Crystal record: Li2CdI4 (Cmmm)

This crystal was modelled from Na2CdBr4 (Cmmm; itself a constructed crystal) by replacing Br by I, then replacing Na by Li.

The geometry is from r2SCAN (our DFT code, 500 eV cutoff) under symmetry constraints. Single-point runs followed with the hybrid HSE06 (Quantum ESPRESSO). Values from PBEsol (our DFT code) follow a separate relaxation.

Computing times, on virtual CPUs of a shared AMD EPYC server
Method | k-points | One run
r2SCAN (our DFT code) | 4×4×6 | 43 s on 1 CPU
PBEsol (our DFT code) | 4×4×6 | 24 s on 1 CPU
OFR2 (VASP) | 4×4×6 | not given
HSE06 (Quantum ESPRESSO) | 2×2×3 | not given
DD-RSH-CAM (VASP) | 2×2×3 | not given
HSE06+BSE (VASP) | 5×5×8 | not given
One run is the wall time to compute the 7-atom cell from scratch, at fixed geometry with those k-points, plus any analysis of its bands, orbitals and charges, which differs between methods. One run of DD-RSH-CAM (VASP) leaves out the run for its permittivity. The time of a method with +BSE in its name includes its semilocal bands and screening, but not the run whose gap it borrows.

The HSE06 k-mesh misses a band edge, which was reached by a step of 0.49 eV along the r2SCAN bands. Spin-orbit coupling is left out of the properties listed below, though the crystal holds I. The formation energy's elemental references include the I2 molecule.

The crystal is orthorhombic, Cmmm (No. 65), with a = 8.577 Å, b = 12.154 Å, c = 4.276 Å. Its sites are Li 4e (1/4, 1/4, 0); I 4g (0.254, 0, 0), 4j (0, 0.2527, 1/2); Cd 2c (0, 1/2, 1/2).

At 0 K, r2SCAN finds no imaginary vibration at the zone centre, though the machine-learned potential MACE-MPA-0 finds a vibration that is very soft or unstable.

Band gap (eV): r2SCAN gives 2.64, HSE06 gives 3.19, PBEsol gives 2.04
Formation energy (eV/atom): r2SCAN gives −1.228, PBEsol gives −1.118
Volume per atom (Å³): r2SCAN gives 31.84, PBEsol gives 29.98
Mean static permittivity: r2SCAN gives 15.0, PBEsol gives 12.6
Bulk modulus (GPa): PBEsol gives 18
Harmonic-mean electron mass (m_e): r2SCAN gives 0.442, PBEsol gives 0.393

In r2SCAN the gap is indirect; the valence edge is mainly I p; the conduction edge is mainly Cd s and I p. The hybrid DD-RSH-CAM in the program VASP disagrees on the band gap, giving 4.15 eV. Excitons were added by the Bethe-Salpeter equation (HSE06+BSE, in VASP), on r2SCAN bands moved rigidly to the gap of HSE06. In tests, such excitons' binding energies lay 10 to 90% above those of published calculations. The ions are held still. In a polar crystal their screening weakens the real binding, at times severalfold if it is well under 1 eV. The equation's k-mesh and limited bands can put its refractive index 5% off, or 10% near the absorption edge. HSE06's gap is often 1 to 3 eV too narrow in a wide-gap crystal, and about 1 eV in a thin film, which puts the excitons too low by as much, and an index up to 15% too high. In HSE06+BSE, the lowest direct exciton's binding energy is 0.43 eV and the mean refractive index at 589 nm is 2.30. The binding energy counts from the smallest direct gap, and that exciton is dark or weak.